Relaxed structures from a DFT study of these cases:
- the reaction O-H* + HfCp(NMe2)3 → O-Hf(C5H5)(NMe2)2* + HNMe2 (with further changes of bonds; HfCp(NMe2)3 = (cyclopentadienyl)tris(dimethylamido)hafnium) on TiN(111), with a full layer of O in the places of the next N, and H on one O in three
- (cyclopentadienyl)tris(dimethylamido)hafnium adsorbed on TiN(111), with a full layer of O in the places of the next N, and H on one O in three

They can include metastable forms and reference structures, such as a clean host or a free molecule. Learned potentials proposed many of the starting structures, and made any amorphous part.

A slab (C11H27HfN39O24Ti48), relaxed in r2SCAN+rVV10 with the first 48 atoms held:
150
Lattice="10.3475 0 0 -5.1737 8.9612 0 0 0 32.5" pbc="T T F"
O 1.725 0 6
O 6.898 0 6
O -0.862 1.494 6
O 4.312 1.494 6
O 1.725 2.987 6
O 6.898 2.987 6
O -0.862 4.481 6
O 4.312 4.481 6
O -3.449 5.974 6
O 1.725 5.974 6
O -0.862 7.468 6
O 4.312 7.468 6
Ti 3.449 0 6.95
Ti 8.623 0 6.95
Ti 0.862 1.494 6.95
Ti 6.036 1.494 6.95
Ti -1.725 2.987 6.95
Ti 3.449 2.987 6.95
Ti 0.862 4.481 6.95
Ti 6.036 4.481 6.95
Ti -1.725 5.974 6.95
Ti 3.449 5.974 6.95
Ti -4.312 7.468 6.95
Ti 0.862 7.468 6.95
N 0 0 8.17
N 5.174 0 8.17
N 2.587 1.494 8.17
N 7.761 1.494 8.17
N 0 2.987 8.17
N 5.174 2.987 8.17
N -2.587 4.481 8.17
N 2.587 4.481 8.17
N 0 5.974 8.17
N 5.174 5.974 8.17
N -2.587 7.468 8.17
N 2.587 7.468 8.17
Ti 1.725 0 9.389
Ti 6.898 0 9.389
Ti -0.862 1.494 9.389
Ti 4.312 1.494 9.389
Ti 1.725 2.987 9.389
Ti 6.898 2.987 9.389
Ti -0.862 4.481 9.389
Ti 4.312 4.481 9.389
Ti -3.449 5.974 9.389
Ti 1.725 5.974 9.389
Ti -0.862 7.468 9.389
Ti 4.312 7.468 9.389
N 0.862 1.494 10.611
N 6.033 1.499 10.613
N -1.719 2.986 10.613
N 3.455 2.988 10.614
N 0.861 4.475 10.613
N 6.035 4.48 10.612
N -1.725 5.975 10.609
N 3.446 5.978 10.614
N -4.31 7.467 10.61
N 0.863 7.467 10.612
N -1.725 8.959 10.61
N 3.445 8.957 10.614
Ti 5.177 0.004 11.832
Ti 2.588 1.497 11.831
Ti 7.757 1.495 11.84
Ti 2.588 4.479 11.842
Ti 7.764 4.472 11.83
Ti 0.002 5.967 11.832
Ti 5.165 5.973 11.831
Ti -2.588 7.467 11.849
Ti 5.168 8.958 11.83
Ti 0.007 2.979 11.85
Ti 5.179 2.998 11.853
Ti 2.577 7.469 11.851
N -0.858 1.506 13.065
N 4.31 1.492 13.074
N 1.711 2.989 13.068
N 6.883 2.983 13.068
N -0.861 4.478 13.07
N 4.314 4.465 13.07
N -3.448 5.978 13.053
N 1.734 5.985 13.069
N -0.869 7.467 13.053
N 4.31 7.467 13.073
N -3.445 8.951 13.053
N 1.734 8.951 13.07
Ti 8.669 0.073 14.244
Ti 0.906 1.419 14.232
Ti 6.072 1.417 14.249
Ti 3.362 2.977 14.249
Ti 8.538 2.996 14.238
Ti 6.076 4.545 14.231
Ti 0.9 4.556 14.243
Ti 3.497 5.902 14.246
Ti 0.777 7.468 14.241
Ti 3.452 0.007 14.276
Ti -1.714 5.959 14.268
Ti 6.019 7.471 14.276
O 2.585 1.481 15.289
O 7.761 1.501 15.284
O -2.582 4.49 15.294
O 2.585 4.48 15.282
O -0.007 5.977 15.285
O 5.177 5.981 15.288
O -2.59 7.451 15.285
O -0.003 8.96 15.277
O 5.174 8.959 15.279
O 0.003 2.976 15.369
O 5.167 2.984 15.383
O 2.585 7.469 15.381
H 0.038 2.904 16.327
H 5.14 2.978 16.345
H 2.58 7.484 16.341
H -2.592 7.147 16.908
H 5.538 5.288 17.188
H 3.752 0.106 17.328
H 7.376 3.358 17.289
H 1.434 0.116 17.407
H -0.956 4.83 17.363
H 0.723 5.071 17.771
H -0.475 7.654 17.798
N -2.571 7.394 17.934
H 5.677 7.653 17.864
C -1.357 8.245 18.044
C 6.83 3.737 18.144
C -0.2 4.604 18.134
C 5.857 4.772 18.09
C -3.782 8.237 18.104
H -0.053 3.51 18.155
H -3.836 8.598 19.134
H -1.275 8.649 19.054
C 5.394 4.996 19.408
N -0.594 5.091 19.447
Hf -2.518 5.662 19.351
C 6.977 3.339 19.493
H 4.653 5.727 19.699
H 7.651 2.579 19.86
C 6.095 4.124 20.278
H 1.342 5.239 20.261
H 0.547 3.683 20.523
C 0.371 4.767 20.467
H -0.762 7.325 20.826
N -2.761 6.675 21.092
H 5.982 4.062 21.35
H 0.025 5.106 21.445
C -1.606 7.468 21.503
H -1.846 8.541 21.523
H 5.623 6.308 21.751
C -3.835 6.863 22.041
H -4.111 7.925 22.116
H -1.277 7.186 22.514
H -3.539 6.539 23.05

A slab (C11H27HfN39O24Ti48), relaxed in r2SCAN+rVV10 with the first 48 atoms held:
150
Lattice="10.3475 0 0 -5.1737 8.9612 0 0 0 32.5" pbc="T T F"
O 1.725 0 6
O 6.898 0 6
O -0.862 1.494 6
O 4.312 1.494 6
O 1.725 2.987 6
O 6.898 2.987 6
O -0.862 4.481 6
O 4.312 4.481 6
O -3.449 5.974 6
O 1.725 5.974 6
O -0.862 7.468 6
O 4.312 7.468 6
Ti 3.449 0 6.95
Ti 8.623 0 6.95
Ti 0.862 1.494 6.95
Ti 6.036 1.494 6.95
Ti -1.725 2.987 6.95
Ti 3.449 2.987 6.95
Ti 0.862 4.481 6.95
Ti 6.036 4.481 6.95
Ti -1.725 5.974 6.95
Ti 3.449 5.974 6.95
Ti -4.312 7.468 6.95
Ti 0.862 7.468 6.95
N 0 0 8.17
N 5.174 0 8.17
N 2.587 1.494 8.17
N 7.761 1.494 8.17
N 0 2.987 8.17
N 5.174 2.987 8.17
N -2.587 4.481 8.17
N 2.587 4.481 8.17
N 0 5.974 8.17
N 5.174 5.974 8.17
N -2.587 7.468 8.17
N 2.587 7.468 8.17
Ti 1.725 0 9.389
Ti 6.898 0 9.389
Ti -0.862 1.494 9.389
Ti 4.312 1.494 9.389
Ti 1.725 2.987 9.389
Ti 6.898 2.987 9.389
Ti -0.862 4.481 9.389
Ti 4.312 4.481 9.389
Ti -3.449 5.974 9.389
Ti 1.725 5.974 9.389
Ti -0.862 7.468 9.389
Ti 4.312 7.468 9.389
N 0.861 1.497 10.614
N 6.035 1.495 10.611
N -1.719 2.987 10.613
N 3.454 2.987 10.615
N 0.863 4.479 10.611
N 6.034 4.476 10.615
N -1.729 5.978 10.611
N 3.449 5.975 10.612
N 0.865 7.467 10.609
N 6.036 7.466 10.613
N -1.729 8.957 10.611
N 3.449 8.959 10.611
Ti 0.003 0.002 11.833
Ti 5.168 0.002 11.824
Ti 2.588 1.491 11.841
Ti 7.761 1.499 11.829
Ti -2.584 4.48 11.84
Ti 2.59 4.473 11.834
Ti -0.007 5.97 11.825
Ti 5.173 5.967 11.836
Ti 0.007 2.997 11.851
Ti 5.18 2.979 11.851
Ti -2.597 7.468 11.852
Ti 2.587 7.466 11.85
N 1.73 8.959 13.05
N 4.317 1.51 13.068
N 9.483 1.488 13.07
N 1.708 2.984 13.07
N 6.88 2.988 13.068
N -0.856 4.462 13.064
N 4.308 4.482 13.078
N -3.443 5.986 13.068
N 1.73 5.973 13.053
N -0.863 7.468 13.057
N 4.309 7.465 13.066
N -3.441 8.944 13.069
Ti 3.497 0.06 14.231
Ti 0.899 1.413 14.239
Ti 6.072 1.414 14.244
Ti 3.359 2.999 14.246
Ti 8.537 2.973 14.234
Ti 0.892 4.554 14.239
Ti 6.073 4.556 14.244
Ti -1.678 5.911 14.227
Ti 0.837 7.466 14.243
Ti 8.63 0.005 14.286
Ti 3.456 5.964 14.295
Ti 5.961 7.466 14.261
O 2.586 1.492 15.272
O 7.76 1.489 15.277
O -2.584 4.481 15.276
O 2.578 4.487 15.299
O 0.001 5.996 15.311
O 5.167 5.969 15.29
O 2.567 7.47 15.266
O 0.005 8.946 15.302
O 5.166 8.96 15.292
O -0.007 2.968 15.371
O 5.171 2.987 15.383
O -2.55 7.46 15.362
H -0.024 2.892 16.331
H 5.167 3.02 16.344
H -2.312 7.406 16.308
H 1.779 7.557 16.784
H -1.525 4.537 17.079
H 2.98 0.524 17.179
H 1.177 4.482 17.191
H 3.89 7.293 17.529
H 8.193 0.395 17.585
H 6.468 0.698 17.648
H -3.987 7.85 17.558
H 2.944 5.823 17.729
N 1.824 7.621 17.826
C -0.916 4.588 17.976
C 0.499 4.559 18.034
C 3.401 0.1 18.097
C 7.266 0.099 18.083
H 4.477 0.335 18.067
H -3.554 6.22 18.071
C 3.066 6.843 18.088
N -1.981 7.612 18.186
C -3.396 7.278 18.284
Hf -0.166 6.859 18.688
H 2.976 0.625 18.963
H 7.334 0.281 19.155
H 3.304 6.846 19.153
C -1.398 4.782 19.294
H -3.789 7.506 19.286
C 0.883 4.724 19.391
H -2.434 4.866 19.585
H 1.897 4.754 19.763
C -0.288 4.861 20.169
N 0.02 7.83 20.471
H 2.023 7.213 20.696
H -1.985 8.411 20.714
H -0.329 5.021 21.236
C 1.202 7.631 21.282
C -1.068 8.318 21.292
H 4.341 0.339 21.726
H 1.558 8.582 21.705
H 1.014 6.949 22.127
H -1.269 7.635 22.134

A slab (C11H27HfN39O24Ti48), relaxed in r2SCAN+rVV10 with the first 48 atoms held:
150
Lattice="10.3475 0 0 -5.1737 8.9612 0 0 0 32.5" pbc="T T F"
O 1.725 0 6
O 6.898 0 6
O -0.862 1.494 6
O 4.312 1.494 6
O 1.725 2.987 6
O 6.898 2.987 6
O -0.862 4.481 6
O 4.312 4.481 6
O -3.449 5.974 6
O 1.725 5.974 6
O -0.862 7.468 6
O 4.312 7.468 6
Ti 3.449 0 6.95
Ti 8.623 0 6.95
Ti 0.862 1.494 6.95
Ti 6.036 1.494 6.95
Ti -1.725 2.987 6.95
Ti 3.449 2.987 6.95
Ti 0.862 4.481 6.95
Ti 6.036 4.481 6.95
Ti -1.725 5.974 6.95
Ti 3.449 5.974 6.95
Ti -4.312 7.468 6.95
Ti 0.862 7.468 6.95
N 0 0 8.17
N 5.174 0 8.17
N 2.587 1.494 8.17
N 7.761 1.494 8.17
N 0 2.987 8.17
N 5.174 2.987 8.17
N -2.587 4.481 8.17
N 2.587 4.481 8.17
N 0 5.974 8.17
N 5.174 5.974 8.17
N -2.587 7.468 8.17
N 2.587 7.468 8.17
Ti 1.725 0 9.389
Ti 6.898 0 9.389
Ti -0.862 1.494 9.389
Ti 4.312 1.494 9.389
Ti 1.725 2.987 9.389
Ti 6.898 2.987 9.389
Ti -0.862 4.481 9.389
Ti 4.312 4.481 9.389
Ti -3.449 5.974 9.389
Ti 1.725 5.974 9.389
Ti -0.862 7.468 9.389
Ti 4.312 7.468 9.389
N 0.86 1.497 10.612
N 6.034 1.497 10.612
N -1.72 2.987 10.612
N 3.453 2.987 10.612
N 0.86 4.477 10.612
N 6.033 4.477 10.612
N -1.726 5.978 10.612
N 3.446 5.977 10.613
N -4.307 7.467 10.612
N 0.867 7.466 10.612
N -1.727 8.957 10.612
N 3.447 8.956 10.612
Ti 2.585 1.493 11.834
Ti 7.76 1.493 11.832
Ti 5.174 2.987 11.849
Ti 2.586 4.478 11.837
Ti 7.76 4.479 11.832
Ti -0.001 5.974 11.834
Ti 5.172 5.974 11.835
Ti -2.587 7.467 11.849
Ti 0.001 8.958 11.833
Ti 5.173 8.959 11.832
Ti 0.001 2.988 11.85
Ti 2.587 7.467 11.851
N -0.858 1.503 13.065
N 4.317 1.503 13.065
N 1.711 2.987 13.068
N 6.885 2.987 13.064
N -0.855 4.469 13.067
N 4.316 4.469 13.068
N -3.444 5.984 13.065
N 1.729 5.981 13.071
N -0.873 7.467 13.067
N 4.299 7.465 13.067
N -3.443 8.95 13.066
N 1.729 8.948 13.065
Ti 3.492 0.067 14.249
Ti 8.659 0.062 14.242
Ti 0.9 1.427 14.244
Ti 6.075 1.424 14.244
Ti 3.368 2.987 14.249
Ti 8.543 2.984 14.247
Ti 6.073 4.55 14.246
Ti -1.684 5.905 14.245
Ti 5.956 7.466 14.246
Ti 0.901 4.545 14.26
Ti 3.488 5.906 14.257
Ti 0.784 7.465 14.257
O 5.176 0.001 15.27
O 2.59 1.487 15.258
O 7.759 1.494 15.264
O -2.587 4.481 15.261
O 2.586 4.475 15.271
O -0.004 5.972 15.269
O 5.176 5.975 15.27
O 5.174 8.959 15.267
O -0.01 2.98 15.388
O 5.173 2.985 15.381
O -2.587 7.467 15.383
O 2.586 7.462 15.38
H 5.18 2.989 16.345
H -2.575 7.465 16.346
H -0.059 2.971 16.353
H 2.6 7.481 16.35
H 7.386 0.537 17.311
H 0.88 1.006 17.391
H 7.051 3.723 17.391
H 4.58 8.243 17.383
H -1.128 4.656 17.46
H 2.036 2.307 17.705
C 1.589 1.394 18.127
C 7.797 0.016 18.165
H 2.409 0.659 18.209
C 3.886 8.328 18.208
C 7.161 3.366 18.424
C -0.994 4.28 18.485
H 6.541 2.478 18.563
N 8.553 3.087 18.727
H 0.067 4.077 18.653
H 6.761 4.154 19.083
H -1.284 5.102 19.16
N 0.953 1.651 19.402
C 4.08 7.842 19.525
C 2.045 8.887 19.452
Hf 9.292 1.431 19.676
H 6.261 0.329 19.751
H 4.949 7.306 19.878
H 2.399 3.07 19.999
C 2.945 8.191 20.292
C 1.92 2.146 20.36
H 2.726 1.415 20.534
H 1.441 2.365 21.314
H -2.119 3.868 21.315
H 2.79 7.968 21.337
N 9.13 2.002 21.621
C -1.81 3.218 22.135
H 10.038 0.23 22.307
C 9.553 1.13 22.696
H 7.654 3.009 22.759
H -1.099 3.776 22.763
H 8.71 0.812 23.329
H -0.067 1.631 23.353

A slab (C9H20HfN38O24Ti48), relaxed in r2SCAN+rVV10 with the first 48 atoms held:
140
Lattice="10.3475 0 0 -5.1737 8.9612 0 0 0 32.5" pbc="T T F"
O 1.725 0 6
O 6.898 0 6
O -0.862 1.494 6
O 4.312 1.494 6
O 1.725 2.987 6
O 6.898 2.987 6
O -0.862 4.481 6
O 4.312 4.481 6
O -3.449 5.974 6
O 1.725 5.974 6
O -0.862 7.468 6
O 4.312 7.468 6
Ti 3.449 0 6.95
Ti 8.623 0 6.95
Ti 0.862 1.494 6.95
Ti 6.036 1.494 6.95
Ti -1.725 2.987 6.95
Ti 3.449 2.987 6.95
Ti 0.862 4.481 6.95
Ti 6.036 4.481 6.95
Ti -1.725 5.974 6.95
Ti 3.449 5.974 6.95
Ti -4.312 7.468 6.95
Ti 0.862 7.468 6.95
N 0 0 8.17
N 5.174 0 8.17
N 2.587 1.494 8.17
N 7.761 1.494 8.17
N 0 2.987 8.17
N 5.174 2.987 8.17
N -2.587 4.481 8.17
N 2.587 4.481 8.17
N 0 5.974 8.17
N 5.174 5.974 8.17
N -2.587 7.468 8.17
N 2.587 7.468 8.17
Ti 1.725 0 9.389
Ti 6.898 0 9.389
Ti -0.862 1.494 9.389
Ti 4.312 1.494 9.389
Ti 1.725 2.987 9.389
Ti 6.898 2.987 9.389
Ti -0.862 4.481 9.389
Ti 4.312 4.481 9.389
Ti -3.449 5.974 9.389
Ti 1.725 5.974 9.389
Ti -0.862 7.468 9.389
Ti 4.312 7.468 9.389
N 3.454 0.003 10.614
N 0.86 1.5 10.613
N 6.037 1.491 10.62
N -1.723 2.988 10.614
N 3.451 2.984 10.614
N 0.861 4.479 10.623
N 6.036 4.476 10.609
N -1.724 5.977 10.609
N 3.444 5.971 10.606
N -4.312 7.47 10.602
N 0.864 7.467 10.614
N 3.445 8.957 10.612
Ti 0.001 0.013 11.83
Ti 2.578 1.495 11.843
Ti 7.781 1.486 11.844
Ti -0.006 2.977 11.849
Ti 5.178 2.993 11.847
Ti -2.582 4.484 11.835
Ti 2.597 4.481 11.845
Ti -0.016 5.977 11.846
Ti 5.169 5.975 11.805
Ti -2.591 7.474 11.826
Ti 2.588 7.453 11.848
Ti -0.003 8.951 11.841
N 1.744 0.005 13.03
N -3.437 5.954 13.028
N 4.289 7.467 13.031
N 6.893 0.004 13.078
N -0.854 1.494 13.085
N 4.309 1.492 13.078
N 1.723 2.983 13.083
N 6.883 2.977 13.059
N -0.859 4.476 13.077
N 4.302 4.481 13.063
N 1.728 5.988 13.067
N -0.863 7.464 13.078
Ti 6.021 7.456 14.079
Ti 0.891 1.418 14.239
Ti 8.54 2.988 14.237
Ti 0.907 4.549 14.242
Ti 6.01 4.482 14.232
Ti 8.614 0.013 14.254
Ti 6.028 1.492 14.327
Ti 3.436 2.975 14.323
Ti -1.7 5.963 14.266
Ti 3.46 5.955 14.267
Ti 0.864 7.468 14.318
Ti -1.71 8.96 14.264
O 2.581 1.5 15.256
O 7.765 1.492 15.271
O 5.174 3.001 15.268
O 2.601 4.485 15.283
O 7.753 4.478 15.252
O -0.014 5.973 15.285
O 2.592 7.459 15.265
O -0.007 8.958 15.283
O -0.003 2.984 15.39
O 5.242 6.103 15.431
O -2.727 7.437 15.431
O -5.074 8.826 15.447
H 0.011 3.054 16.348
H 6.941 4.941 16.609
H 3.428 7.323 16.696
Hf -4.201 7.482 16.921
H 3.226 0.775 17.137
H 8.941 0.68 17.297
H 4.848 4.454 17.468
N 6.779 5.271 17.578
H -1.47 5.419 17.639
N 3.843 7.546 17.62
H 2.208 8.886 17.604
C 2.61 0.257 17.853
H 0.792 1.53 17.937
C 3.263 8.884 17.891
H 6.052 3.36 18.129
H -2.121 3.848 18.133
C 5.718 4.402 18.118
C -2.271 4.933 18.195
H 3.333 5.569 18.151
C 1.318 0.646 18.264
H -1.338 7.45 18.335
C -2.253 8.002 18.484
C 3.243 6.574 18.551
H 2.177 6.79 18.682
H 8.515 0.164 18.951
H 5.458 4.706 19.135
H -2.233 5.229 19.242
C -4.32 8.65 19.2
C -3.338 7.653 19.326
H 3.732 6.626 19.527
H 5.093 8.671 19.734
H -3.415 6.785 19.963

A slab (C9H20HfN38O24Ti48), relaxed in r2SCAN+rVV10 with the first 48 atoms held:
140
Lattice="10.3475 0 0 -5.1737 8.9612 0 0 0 32.5" pbc="T T F"
O 1.725 0 6
O 6.898 0 6
O -0.862 1.494 6
O 4.312 1.494 6
O 1.725 2.987 6
O 6.898 2.987 6
O -0.862 4.481 6
O 4.312 4.481 6
O -3.449 5.974 6
O 1.725 5.974 6
O -0.862 7.468 6
O 4.312 7.468 6
Ti 3.449 0 6.95
Ti 8.623 0 6.95
Ti 0.862 1.494 6.95
Ti 6.036 1.494 6.95
Ti -1.725 2.987 6.95
Ti 3.449 2.987 6.95
Ti 0.862 4.481 6.95
Ti 6.036 4.481 6.95
Ti -1.725 5.974 6.95
Ti 3.449 5.974 6.95
Ti -4.312 7.468 6.95
Ti 0.862 7.468 6.95
N 0 0 8.17
N 5.174 0 8.17
N 2.587 1.494 8.17
N 7.761 1.494 8.17
N 0 2.987 8.17
N 5.174 2.987 8.17
N -2.587 4.481 8.17
N 2.587 4.481 8.17
N 0 5.974 8.17
N 5.174 5.974 8.17
N -2.587 7.468 8.17
N 2.587 7.468 8.17
Ti 1.725 0 9.389
Ti 6.898 0 9.389
Ti -0.862 1.494 9.389
Ti 4.312 1.494 9.389
Ti 1.725 2.987 9.389
Ti 6.898 2.987 9.389
Ti -0.862 4.481 9.389
Ti 4.312 4.481 9.389
Ti -3.449 5.974 9.389
Ti 1.725 5.974 9.389
Ti -0.862 7.468 9.389
Ti 4.312 7.468 9.389
N 3.454 0.003 10.613
N 0.861 1.5 10.613
N 6.037 1.491 10.622
N -1.724 2.989 10.615
N 3.452 2.982 10.614
N 0.86 4.478 10.623
N 6.038 4.476 10.607
N -1.725 5.976 10.611
N 3.446 5.971 10.607
N -4.312 7.47 10.604
N 0.863 7.467 10.613
N 3.445 8.957 10.61
Ti -0.003 0.012 11.828
Ti 2.58 1.493 11.842
Ti 7.785 1.484 11.844
Ti -0.006 2.976 11.849
Ti -2.585 4.483 11.842
Ti 2.596 4.479 11.843
Ti -0.018 5.976 11.844
Ti 5.174 5.971 11.809
Ti -2.591 7.477 11.827
Ti 2.587 7.455 11.843
Ti -0.006 8.951 11.842
Ti 5.181 2.998 11.85
N 1.745 0.004 13.031
N 6.909 5.952 13.032
N 4.293 7.469 13.029
N 6.893 0.006 13.076
N -0.858 1.493 13.083
N 4.309 1.491 13.08
N 1.723 2.984 13.078
N 6.883 2.978 13.067
N -0.859 4.475 13.079
N 4.308 4.478 13.063
N 1.726 5.986 13.06
N -0.866 7.468 13.078
Ti 6.03 7.452 14.086
Ti 0.886 1.429 14.219
Ti 8.541 2.986 14.245
Ti 0.907 4.553 14.246
Ti 3.463 5.951 14.244
Ti 8.609 0.016 14.257
Ti 6.026 1.494 14.328
Ti 3.44 2.98 14.315
Ti 6.01 4.485 14.257
Ti -1.708 5.971 14.259
Ti 0.863 7.468 14.309
Ti -1.714 8.959 14.288
O 2.587 1.499 15.243
O 2.588 7.458 15.244
O 7.77 1.484 15.281
O 5.172 3.002 15.275
O 2.597 4.486 15.276
O 7.753 4.478 15.257
O -0.009 5.978 15.277
O -0.007 8.95 15.282
O 0.007 2.98 15.391
O 5.247 6.098 15.438
O 5.241 8.833 15.444
O -2.743 7.469 15.452
H 0.044 2.99 16.352
H 7.132 5.083 16.649
H 3.407 7.117 16.615
Hf -4.301 7.547 16.931
H 2.207 1.445 17.176
H -1.289 6.218 17.333
H 8.303 0.268 17.435
N 7.085 5.498 17.598
N 3.771 7.223 17.579
H 3.709 5.126 17.68
H -1.409 4.521 17.797
C 1.884 0.719 17.904
H 5.454 4.206 17.908
H 1.882 8.092 17.926
C -1.831 5.518 17.966
C 2.938 8.351 18.05
H -1.481 8.417 18.093
H -0.24 1.256 18.271
H 2.29 5.925 18.348
C 3.381 5.981 18.267
C 6.373 4.497 18.411
C -2.504 8.609 18.378
C 0.598 0.603 18.465
H 6.987 3.597 18.521
H -1.695 5.776 19.015
H 3.127 8.575 19.099
H 3.811 5.939 19.27
C -3.3 7.86 19.28
C -4.576 8.442 19.329
H 6.147 4.892 19.404
H -2.998 6.995 19.846
H 4.949 8.086 19.929

A slab (C11H27HfN39O24Ti48), relaxed in r2SCAN+rVV10 with the first 48 atoms held:
150
Lattice="10.3475 0 0 -5.1737 8.9612 0 0 0 32.5" pbc="T T F"
O 1.725 0 6
O 6.898 0 6
O -0.862 1.494 6
O 4.311 1.494 6
O 1.725 2.987 6
O 6.898 2.987 6
O -0.862 4.481 6
O 4.311 4.481 6
O -3.449 5.974 6
O 1.725 5.974 6
O -0.862 7.468 6
O 4.312 7.468 6
Ti 3.449 0 6.95
Ti 8.623 0 6.95
Ti 0.862 1.494 6.95
Ti 6.036 1.494 6.95
Ti -1.725 2.987 6.95
Ti 3.449 2.987 6.95
Ti 0.862 4.481 6.95
Ti 6.036 4.481 6.95
Ti -1.725 5.974 6.95
Ti 3.449 5.974 6.95
Ti -4.311 7.468 6.95
Ti 0.862 7.468 6.95
N 0 0 8.17
N 5.174 0 8.17
N 2.587 1.494 8.17
N 7.761 1.494 8.17
N 0 2.987 8.17
N 5.174 2.987 8.17
N -2.587 4.481 8.17
N 2.587 4.481 8.17
N 0 5.974 8.17
N 5.174 5.974 8.17
N -2.587 7.468 8.17
N 2.587 7.468 8.17
Ti 1.725 0 9.389
Ti 6.898 0 9.389
Ti -0.862 1.494 9.389
Ti 4.311 1.494 9.389
Ti 1.725 2.987 9.389
Ti 6.898 2.987 9.389
Ti -0.862 4.481 9.389
Ti 4.311 4.481 9.389
Ti -3.449 5.974 9.389
Ti 1.725 5.974 9.389
Ti -0.862 7.468 9.389
Ti 4.312 7.468 9.389
N 0.861 1.498 10.614
N 6.036 1.494 10.613
N -1.719 2.987 10.614
N 3.455 2.986 10.613
N 0.862 4.479 10.612
N 6.034 4.475 10.613
N -1.729 5.977 10.613
N 3.448 5.975 10.61
N -4.311 7.467 10.611
N 0.863 7.467 10.609
N -1.729 8.956 10.612
N 3.448 8.959 10.609
Ti 0.001 0.004 11.83
Ti 2.589 1.493 11.839
Ti 7.763 1.498 11.83
Ti 2.59 4.472 11.831
Ti 7.76 4.478 11.841
Ti -0.009 5.973 11.831
Ti 5.175 5.968 11.831
Ti -2.597 7.467 11.85
Ti 2.587 7.467 11.849
Ti -0.008 8.96 11.83
Ti 0.005 2.995 11.85
Ti 5.181 2.977 11.852
N -0.862 1.493 13.072
N 4.315 1.506 13.067
N 1.71 2.982 13.069
N 6.884 2.99 13.07
N -0.856 4.464 13.069
N 4.311 4.48 13.074
N -3.441 5.983 13.067
N 1.727 5.977 13.053
N -0.865 7.465 13.07
N 4.301 7.466 13.053
N -3.44 8.948 13.065
N 1.728 8.955 13.052
Ti 3.499 0.065 14.239
Ti 0.903 1.413 14.243
Ti 6.072 1.423 14.229
Ti 3.365 2.991 14.248
Ti 8.537 2.979 14.246
Ti 0.906 4.551 14.242
Ti -1.678 5.9 14.242
Ti 5.95 7.464 14.232
Ti 8.633 0.01 14.275
Ti 6.07 4.558 14.251
Ti 3.456 5.964 14.275
Ti 0.845 7.465 14.267
O 2.593 1.485 15.284
O 7.765 1.483 15.288
O 2.587 4.48 15.278
O 7.761 4.478 15.282
O 0.007 5.975 15.284
O 5.165 5.977 15.29
O 2.575 7.475 15.285
O 0.006 8.949 15.295
O 5.172 8.958 15.279
O 0.003 2.983 15.38
O 5.175 2.989 15.383
O -2.597 7.466 15.37
H 0.022 2.975 16.34
H 5.182 3.009 16.345
H -2.67 7.468 16.328
H 2.322 7.634 16.91
H 6.994 1.526 17.187
H 4.407 0.89 17.285
H 3.403 5.663 17.331
H -0.502 7.367 17.364
H 4.569 7.668 17.406
H 1.707 5.548 17.802
H -1.127 5.792 17.781
H 8.973 0.223 17.866
N 2.528 7.494 17.935
C 2.659 6.017 18.047
C 5.005 1.178 18.141
C 6.387 1.508 18.089
C -1.072 6.827 18.139
C 3.863 8.123 18.105
H -2.095 7.244 18.159
H 2.968 5.746 19.057
H 4.204 7.989 19.134
C 6.809 1.8 19.406
Hf 1.002 8.317 19.353
C 4.584 1.251 19.489
N -0.452 6.933 19.45
H 7.811 2.08 19.698
H 3.589 1.045 19.854
C 5.703 1.627 20.275
H -1.278 5.182 20.279
C -1.211 6.262 20.475
H -2.241 6.643 20.527
H 1.572 5.967 20.833
N 1.998 8.026 21.095
H 5.703 1.758 21.347
H 3.163 6.307 21.534
H -0.747 6.404 21.453
C 2.113 6.631 21.51
H 7.827 0.952 21.752
C 2.691 8.867 22.046
H 3.749 8.579 22.127
H 1.701 6.487 22.52
H 2.257 8.775 23.052
